Relaxed surfaces of CaCu3Mn2Ru2O12 (Pn-3)

Miller indices refer to the conventional cell with roughly a = 7.3 Å. A slab's termination, or an adsorbate's site, needn't be the most stable one. Unless it was free, the lattice is the bulk crystal's, which may come from another functional.

A (110) slab (4 Ca, 12 Cu, 8 Mn, 48 O and 8 Ru atoms, net moment 19.9 μB), relaxed in r2SCAN with the first 40 atoms held:
80
Lattice="7.3192 0 0 0 10.3509 0 0 0 24.7432" pbc="T T F"
O 0.441 1.011 6.263
O 6.878 6.187 6.263
O 3.305 0.987 6.355
O 4.015 6.163 6.355
O 5.478 2.423 6.575
O 1.841 7.598 6.575
Cu 1.855 0.064 7.128
Cu 5.465 5.239 7.128
Ca 5.409 0.079 7.237
Mn 3.696 2.505 7.229
Ru 7.275 2.499 7.222
Ca 1.91 5.254 7.237
Ru 0.044 7.674 7.222
Mn 3.623 7.68 7.229
O 1.84 2.834 7.715
O 5.479 8.009 7.715
O 6.926 4.347 8.036
O 0.393 9.522 8.036
O 4.06 4.253 8.059
O 3.26 9.428 8.059
O 4.228 1.555 8.83
O 6.811 1.629 8.82
O 3.091 6.73 8.83
O 0.508 6.805 8.82
O 1.805 4.512 9.683
O 5.514 9.688 9.683
Mn 0 0 9.779
Ru 3.66 0 9.779
Cu 1.83 2.588 9.779
Cu 5.489 2.588 9.779
Mn 0 5.175 9.779
Ru 3.66 5.175 9.779
Cu 1.83 7.763 9.779
Cu 5.489 7.763 9.779
O 1.805 0.663 9.876
O 5.514 5.839 9.876
O 4.197 3.581 10.808
O 6.782 3.616 10.772
O 0.537 8.792 10.772
O 3.122 8.756 10.808
O 6.905 0.913 11.387
O 0.415 6.088 11.387
O 4.064 0.933 11.493
O 3.255 6.109 11.493
O 1.875 2.478 11.718
O 5.444 7.653 11.718
Cu 5.509 0.022 12.318
Cu 1.81 5.198 12.318
Ca 1.833 0.018 12.382
Ru 0.015 2.593 12.366
Mn 3.674 2.569 12.403
Ca 5.486 5.194 12.382
Mn 3.645 7.745 12.403
Ru 7.305 7.768 12.366
O 5.463 2.746 13.05
O 1.857 7.922 13.05
O 0.402 4.273 13.198
O 6.917 9.449 13.198
O 3.234 4.321 13.253
O 4.086 9.496 13.253
O 0.536 1.49 13.941
O 6.783 6.666 13.941
O 3.151 1.642 14.004
O 4.168 6.817 14.004
Ru 3.489 5.096 14.946
Ru 3.83 10.272 14.946
Cu 1.754 2.557 14.957
Cu 5.73 2.69 15.02
Mn 0.012 5.064 14.956
Cu 5.565 7.733 14.957
Cu 1.589 7.866 15.02
Mn 7.307 10.24 14.956
O 5.411 4.591 15.078
O 1.908 9.766 15.078
O 5.581 0.763 15.23
O 1.738 5.938 15.23
O 0.289 3.447 15.744
O 7.031 8.623 15.744
O 3.003 3.613 15.872
O 4.316 8.789 15.872

A (110) slab with H2O added as an adsorbate (4 Ca, 12 Cu, 2 H, 8 Mn, 49 O and 8 Ru atoms, net moment 19.9 μB), relaxed in r2SCAN with the first 40 atoms held:
83
Lattice="7.3192 0 0 0 10.3509 0 0 0 24.7432" pbc="T T F"
O 3.01 3.608 6.38
O 4.309 8.784 6.38
O 0.295 3.442 6.491
O 7.024 8.617 6.491
O 5.573 0.755 7.011
O 1.746 5.931 7.011
Cu 5.721 2.675 7.233
O 5.419 4.575 7.178
Cu 1.598 7.85 7.233
O 1.9 9.75 7.178
Cu 1.756 2.556 7.293
Mn 0.013 5.058 7.277
Ru 3.501 5.098 7.298
Cu 5.563 7.731 7.293
Mn 7.306 10.233 7.277
Ru 3.818 10.273 7.298
O 0.531 1.487 8.295
O 3.142 1.643 8.258
O 6.788 6.663 8.295
O 4.177 6.819 8.258
O 0.401 4.255 9.026
O 3.265 4.317 8.992
O 6.918 9.43 9.026
O 4.054 9.492 8.992
O 5.464 2.684 9.213
O 1.855 7.86 9.213
Ca 1.83 0 9.876
Cu 5.489 0 9.876
Ru 0 2.588 9.876
Mn 3.66 2.588 9.876
Cu 1.83 5.175 9.876
Ca 5.489 5.175 9.876
Ru 0 7.763 9.876
Mn 3.66 7.763 9.876
O 1.855 2.491 10.539
O 5.464 7.666 10.539
O 4.06 0.932 10.772
O 6.919 0.896 10.808
O 0.401 6.072 10.808
O 3.259 6.107 10.772
O 4.181 3.583 11.407
O 3.126 8.757 11.417
O 6.774 3.647 11.483
O 0.548 8.807 11.475
O 1.813 0.697 12.393
Cu 5.487 2.616 12.404
O 5.509 5.848 12.373
Cu 1.812 7.768 12.426
Ru 3.656 0.012 12.46
Cu 1.836 2.622 12.52
Ru 3.668 5.178 12.476
Mn 7.301 5.18 12.484
Cu 5.495 7.787 12.477
Mn 0.019 10.35 12.487
O 1.787 4.519 12.596
O 5.529 9.713 12.567
O 4.226 1.581 13.383
O 6.82 1.665 13.405
O 3.078 6.732 13.396
O 0.495 6.775 13.438
O 4.065 4.255 14.199
O 6.904 4.345 14.214
O 3.27 9.426 14.151
O 0.409 9.558 14.173
O 5.44 7.926 14.417
O 1.833 2.842 14.594
Mn 3.709 2.501 15.018
Ru 7.246 2.57 15.01
Ca 1.856 5.312 14.998
Mn 3.593 7.68 14.995
Ca 5.379 10.338 15.017
Cu 1.922 0.044 15.119
Cu 5.445 5.272 15.123
Ru 7.299 7.768 15.078
O 1.823 7.653 15.639
O 5.517 2.388 15.693
O 3.384 0.962 15.883
O 3.986 6.188 15.9
O 6.884 6.208 15.976
O 0.629 1.051 16.144
H 0.086 0.386 16.608
O 6.652 9.002 16.558
H 6.418 8.473 17.328

A (110) slab with H2O added as an adsorbate (4 Ca, 12 Cu, 2 H, 8 Mn, 49 O and 8 Ru atoms, net moment 19.9 μB), relaxed in r2SCAN with the first 40 atoms held:
83
Lattice="7.3192 0 0 0 10.3509 0 0 0 24.7432" pbc="T T F"
O 3.01 3.608 6.38
O 4.309 8.784 6.38
O 0.295 3.442 6.491
O 7.024 8.617 6.491
O 5.573 0.755 7.011
O 1.746 5.931 7.011
Cu 5.721 2.675 7.233
O 5.419 4.575 7.178
Cu 1.598 7.85 7.233
O 1.9 9.75 7.178
Cu 1.756 2.556 7.293
Mn 0.013 5.058 7.277
Ru 3.501 5.098 7.298
Cu 5.563 7.731 7.293
Mn 7.306 10.233 7.277
Ru 3.818 10.273 7.298
O 0.531 1.487 8.295
O 3.142 1.643 8.258
O 6.788 6.663 8.295
O 4.177 6.819 8.258
O 0.401 4.255 9.026
O 3.265 4.317 8.992
O 6.918 9.43 9.026
O 4.054 9.492 8.992
O 5.464 2.684 9.213
O 1.855 7.86 9.213
Ca 1.83 0 9.876
Cu 5.489 0 9.876
Ru 0 2.588 9.876
Mn 3.66 2.588 9.876
Cu 1.83 5.175 9.876
Ca 5.489 5.175 9.876
Ru 0 7.763 9.876
Mn 3.66 7.763 9.876
O 1.855 2.491 10.539
O 5.464 7.666 10.539
O 4.06 0.932 10.772
O 6.919 0.896 10.808
O 0.401 6.072 10.808
O 3.259 6.107 10.772
O 4.18 3.59 11.42
O 3.143 8.774 11.408
O 6.766 3.617 11.479
O 0.569 8.794 11.473
O 1.794 0.693 12.391
Cu 5.466 2.601 12.409
O 5.514 5.848 12.373
Cu 1.871 7.789 12.439
Ru 3.641 0.016 12.469
Cu 1.834 2.627 12.508
Ru 3.665 5.2 12.474
Mn 7.298 5.155 12.474
Cu 5.477 7.772 12.466
Mn 0.01 10.329 12.451
O 1.799 4.538 12.589
O 5.521 9.694 12.555
O 4.215 1.559 13.415
O 6.79 1.635 13.391
O 0.562 6.774 13.415
O 3.137 6.812 13.479
O 4.051 4.28 14.22
O 6.912 4.336 14.23
O 0.366 9.496 14.162
O 3.25 9.476 14.183
O 5.491 7.886 14.376
O 1.825 2.821 14.53
Ru 7.235 2.489 15
Mn 3.705 2.594 15.006
Ca 1.919 5.32 15.001
Ru 0.049 7.666 14.988
Ca 5.449 10.325 15.006
Cu 1.766 0.021 15.129
Cu 5.469 5.268 15.139
Mn 3.67 7.759 15.09
O 5.433 2.4 15.681
O 1.852 7.662 15.678
O 4.02 6.203 15.915
O 0.32 0.964 15.955
O 3.1 1.08 16.046
O 6.91 6.201 15.985
O 4.325 8.883 16.51
H 3.507 0.616 16.786
H 4.573 8.288 17.224

A (110) slab with H2O added as an adsorbate (4 Ca, 12 Cu, 2 H, 8 Mn, 49 O and 8 Ru atoms, net moment 19.9 μB), relaxed in r2SCAN with the first 40 atoms held:
83
Lattice="7.3192 0 0 0 10.3509 0 0 0 24.7432" pbc="T T F"
O 0.441 1.011 6.263
O 6.878 6.187 6.263
O 3.305 0.987 6.355
O 4.015 6.163 6.355
O 5.478 2.423 6.575
O 1.841 7.598 6.575
Cu 1.855 0.064 7.128
Cu 5.465 5.239 7.128
Ca 5.409 0.079 7.237
Mn 3.696 2.505 7.229
Ru 7.275 2.499 7.222
Ca 1.91 5.254 7.237
Ru 0.044 7.674 7.222
Mn 3.623 7.68 7.229
O 1.84 2.834 7.715
O 5.479 8.009 7.715
O 6.926 4.347 8.036
O 0.393 9.522 8.036
O 4.06 4.253 8.059
O 3.26 9.428 8.059
O 4.228 1.555 8.83
O 6.811 1.629 8.82
O 3.091 6.73 8.83
O 0.508 6.805 8.82
O 1.805 4.512 9.683
O 5.514 9.688 9.683
Mn 0 0 9.779
Ru 3.66 0 9.779
Cu 1.83 2.588 9.779
Cu 5.489 2.588 9.779
Mn 0 5.175 9.779
Ru 3.66 5.175 9.779
Cu 1.83 7.763 9.779
Cu 5.489 7.763 9.779
O 1.805 0.663 9.876
O 5.514 5.839 9.876
O 4.197 3.581 10.808
O 6.782 3.616 10.772
O 0.537 8.792 10.772
O 3.122 8.756 10.808
O 6.914 0.907 11.391
O 0.406 6.085 11.397
O 4.075 0.928 11.488
O 3.26 6.104 11.492
O 1.879 2.478 11.712
O 5.449 7.658 11.726
Cu 5.523 0.02 12.328
Cu 1.81 5.198 12.321
Ca 1.831 0.012 12.39
Ru 0.021 2.591 12.362
Mn 3.676 2.567 12.386
Ca 5.496 5.196 12.381
Mn 3.651 7.739 12.394
Ru 7.311 7.769 12.377
O 5.465 2.75 13.028
O 1.862 7.896 13.033
O 0.409 4.264 13.206
O 4.093 9.48 13.234
O 3.235 4.318 13.252
O 6.93 9.474 13.259
O 0.539 1.499 13.938
O 3.15 1.634 13.975
O 6.785 6.663 13.969
O 4.169 6.814 14.009
Cu 1.777 2.565 14.934
Ru 3.499 5.095 14.942
Ru 3.809 10.261 14.916
Cu 5.686 2.676 14.977
Mn 0.006 5.059 14.971
Cu 5.558 7.742 14.972
Cu 1.606 7.836 14.986
O 1.899 9.715 14.975
Mn 7.312 10.254 14.977
O 5.42 4.578 15.072
O 5.549 0.753 15.176
O 1.737 5.923 15.237
O 0.297 3.418 15.784
O 7.014 8.652 15.768
O 3.027 3.604 15.868
O 4.294 8.794 15.874
H 0.232 1.902 16.747
O 0.42 0.936 16.827
H 7.151 0.572 17.498

A (110) slab with NH3 added as an adsorbate (4 Ca, 12 Cu, 3 H, 8 Mn, 1 N, 48 O and 8 Ru atoms, net moment 19.9 μB), relaxed in r2SCAN with the first 40 atoms held:
84
Lattice="7.3192 0 0 0 10.3509 0 0 0 24.7432" pbc="T T F"
O 0.441 1.011 6.263
O 6.878 6.187 6.263
O 3.305 0.987 6.355
O 4.015 6.163 6.355
O 5.478 2.423 6.575
O 1.841 7.598 6.575
Cu 1.855 0.064 7.128
Cu 5.465 5.239 7.128
Ca 5.409 0.079 7.237
Mn 3.696 2.505 7.229
Ru 7.275 2.499 7.222
Ca 1.91 5.254 7.237
Ru 0.044 7.674 7.222
Mn 3.623 7.68 7.229
O 1.84 2.834 7.715
O 5.479 8.009 7.715
O 6.926 4.347 8.036
O 0.393 9.522 8.036
O 4.06 4.253 8.059
O 3.26 9.428 8.059
O 4.228 1.555 8.83
O 6.811 1.629 8.82
O 3.091 6.73 8.83
O 0.508 6.805 8.82
O 1.805 4.512 9.683
O 5.514 9.688 9.683
Mn 0 0 9.779
Ru 3.66 0 9.779
Cu 1.83 2.588 9.779
Cu 5.489 2.588 9.779
Mn 0 5.175 9.779
Ru 3.66 5.175 9.779
Cu 1.83 7.763 9.779
Cu 5.489 7.763 9.779
O 1.805 0.663 9.876
O 5.514 5.839 9.876
O 4.197 3.581 10.808
O 6.782 3.616 10.772
O 0.537 8.792 10.772
O 3.122 8.756 10.808
O 6.904 0.912 11.385
O 0.435 6.087 11.386
O 4.054 0.946 11.501
O 3.262 6.101 11.496
O 1.871 2.469 11.718
O 5.445 7.653 11.715
Cu 5.503 0.031 12.319
Cu 1.827 5.182 12.327
Ca 1.835 0.023 12.374
Ru 0.013 2.593 12.361
Mn 3.663 2.594 12.414
Ca 5.452 5.185 12.407
Mn 3.645 7.745 12.402
Ru 7.305 7.765 12.355
O 5.459 2.736 13.044
O 1.858 7.929 13.038
O 0.397 4.271 13.188
O 6.911 9.448 13.194
O 3.231 4.288 13.266
O 4.09 9.498 13.261
O 0.537 1.496 13.946
O 6.777 6.667 13.924
O 3.154 1.639 14.013
O 4.169 6.825 14.005
Mn 0.009 5.06 14.933
Cu 5.574 7.752 14.928
Ru 3.822 10.283 14.945
Mn 7.307 10.254 14.949
Cu 1.764 2.572 14.96
Cu 5.731 2.687 15.004
O 5.434 4.584 15.05
Ru 3.5 5.131 15.021
Cu 1.544 7.878 14.989
O 1.906 9.773 15.081
O 5.579 0.768 15.239
O 1.696 5.936 15.199
O 7.039 8.621 15.75
O 0.298 3.461 15.756
O 3.006 3.612 15.906
O 4.328 8.791 15.889
H 3.891 7.104 16.817
N 3.829 6.084 16.907
H 4.675 5.732 17.343
H 3.038 5.842 17.493

A (110) slab with NH3 added as an adsorbate (4 Ca, 12 Cu, 3 H, 8 Mn, 1 N, 48 O and 8 Ru atoms, net moment 20 μB), relaxed in r2SCAN with the first 40 atoms held:
84
Lattice="7.3192 0 0 0 10.3509 0 0 0 24.7432" pbc="T T F"
O 0.441 1.011 6.263
O 6.878 6.187 6.263
O 3.305 0.987 6.355
O 4.015 6.163 6.355
O 5.478 2.423 6.575
O 1.841 7.598 6.575
Cu 1.855 0.064 7.128
Cu 5.465 5.239 7.128
Ca 5.409 0.079 7.237
Mn 3.696 2.505 7.229
Ru 7.275 2.499 7.222
Ca 1.91 5.254 7.237
Ru 0.044 7.674 7.222
Mn 3.623 7.68 7.229
O 1.84 2.834 7.715
O 5.479 8.009 7.715
O 6.926 4.347 8.036
O 0.393 9.522 8.036
O 4.06 4.253 8.059
O 3.26 9.428 8.059
O 4.228 1.555 8.83
O 6.811 1.629 8.82
O 3.091 6.73 8.83
O 0.508 6.805 8.82
O 1.805 4.512 9.683
O 5.514 9.688 9.683
Mn 0 0 9.779
Ru 3.66 0 9.779
Cu 1.83 2.588 9.779
Cu 5.489 2.588 9.779
Mn 0 5.175 9.779
Ru 3.66 5.175 9.779
Cu 1.83 7.763 9.779
Cu 5.489 7.763 9.779
O 1.805 0.663 9.876
O 5.514 5.839 9.876
O 4.197 3.581 10.808
O 6.782 3.616 10.772
O 0.537 8.792 10.772
O 3.122 8.756 10.808
O 6.903 0.913 11.382
O 0.412 6.095 11.396
O 4.064 0.933 11.493
O 3.254 6.106 11.489
O 1.878 2.478 11.711
O 5.449 7.654 11.727
Cu 5.509 0.024 12.317
Cu 1.814 5.197 12.312
Ca 1.83 0.017 12.386
Ru 0.018 2.593 12.358
Mn 3.681 2.57 12.387
Ca 5.5 5.202 12.361
Mn 3.645 7.746 12.411
Ru 7.306 7.773 12.391
O 5.467 2.753 13.04
O 1.846 7.922 13.107
O 0.403 4.277 13.184
O 3.254 4.306 13.226
O 6.921 9.46 13.203
O 4.094 9.502 13.268
O 0.536 1.507 13.929
O 3.151 1.656 13.979
O 6.785 6.698 13.979
O 4.167 6.808 14.023
Ru 3.538 5.049 14.923
Mn 0.032 5.061 14.932
Ru 3.814 10.323 14.936
Mn 7.281 10.258 14.944
Cu 1.766 2.557 14.956
Cu 5.754 2.701 15.011
Cu 5.527 7.772 14.972
O 5.457 4.593 15.079
O 1.779 5.838 15.131
Cu 1.804 7.817 15.063
O 1.908 9.801 15.054
O 5.576 0.804 15.224
O 0.311 3.452 15.754
O 6.889 8.744 15.79
O 3.056 3.572 15.873
O 4.287 8.838 15.896
N 1.897 7.833 17.053
H 1.059 8.343 17.316
H 2.737 8.328 17.331
H 1.881 6.911 17.472

A (110) slab with NH3 added as an adsorbate (4 Ca, 12 Cu, 3 H, 8 Mn, 1 N, 48 O and 8 Ru atoms, net moment 19.9 μB), relaxed in r2SCAN with the first 40 atoms held:
84
Lattice="7.3192 0 0 0 10.3509 0 0 0 24.7432" pbc="T T F"
O 3.01 3.608 6.38
O 4.309 8.784 6.38
O 0.295 3.442 6.491
O 7.024 8.617 6.491
O 5.573 0.755 7.011
O 1.746 5.931 7.011
Cu 5.721 2.675 7.233
O 5.419 4.575 7.178
Cu 1.598 7.85 7.233
O 1.9 9.75 7.178
Cu 1.756 2.556 7.293
Mn 0.013 5.058 7.277
Ru 3.501 5.098 7.298
Cu 5.563 7.731 7.293
Mn 7.306 10.233 7.277
Ru 3.818 10.273 7.298
O 0.531 1.487 8.295
O 3.142 1.643 8.258
O 6.788 6.663 8.295
O 4.177 6.819 8.258
O 0.401 4.255 9.026
O 3.265 4.317 8.992
O 6.918 9.43 9.026
O 4.054 9.492 8.992
O 5.464 2.684 9.213
O 1.855 7.86 9.213
Ca 1.83 0 9.876
Cu 5.489 0 9.876
Ru 0 2.588 9.876
Mn 3.66 2.588 9.876
Cu 1.83 5.175 9.876
Ca 5.489 5.175 9.876
Ru 0 7.763 9.876
Mn 3.66 7.763 9.876
O 1.855 2.491 10.539
O 5.464 7.666 10.539
O 4.06 0.932 10.772
O 6.919 0.896 10.808
O 0.401 6.072 10.808
O 3.259 6.107 10.772
O 4.186 3.596 11.403
O 3.124 8.763 11.411
O 6.774 3.645 11.485
O 0.554 8.801 11.472
O 1.803 0.7 12.393
Cu 5.48 2.621 12.404
O 5.52 5.872 12.403
Cu 1.826 7.774 12.425
Ru 3.642 0.011 12.458
Cu 1.837 2.632 12.507
Ru 3.674 5.189 12.471
Mn 7.305 5.185 12.484
Cu 5.499 7.8 12.511
Mn 0.027 10.334 12.468
O 1.793 4.535 12.579
O 5.529 9.708 12.572
O 4.217 1.582 13.383
O 6.799 1.644 13.407
O 0.512 6.787 13.432
O 3.108 6.757 13.398
O 4.061 4.269 14.195
O 6.911 4.332 14.201
O 3.26 9.441 14.172
O 0.416 9.533 14.19
O 1.836 2.852 14.548
O 5.48 8.024 14.534
Ca 5.401 0.093 14.924
Mn 3.7 2.523 15.014
Ru 7.267 2.506 15.008
Ca 1.874 5.298 14.973
Mn 3.623 7.686 15.002
Cu 1.869 0.083 15.097
Cu 5.477 5.251 15.112
Ru 0.032 7.728 15.082
O 5.481 2.413 15.671
O 1.878 7.607 15.684
O 3.319 0.989 15.886
O 4.042 6.189 15.9
O 0.451 1.011 15.995
O 6.919 6.157 15.969
N 7.061 8.734 16.981
H 7.232 9.749 16.963
H 6.184 8.509 17.44
H 0.49 8.311 17.523
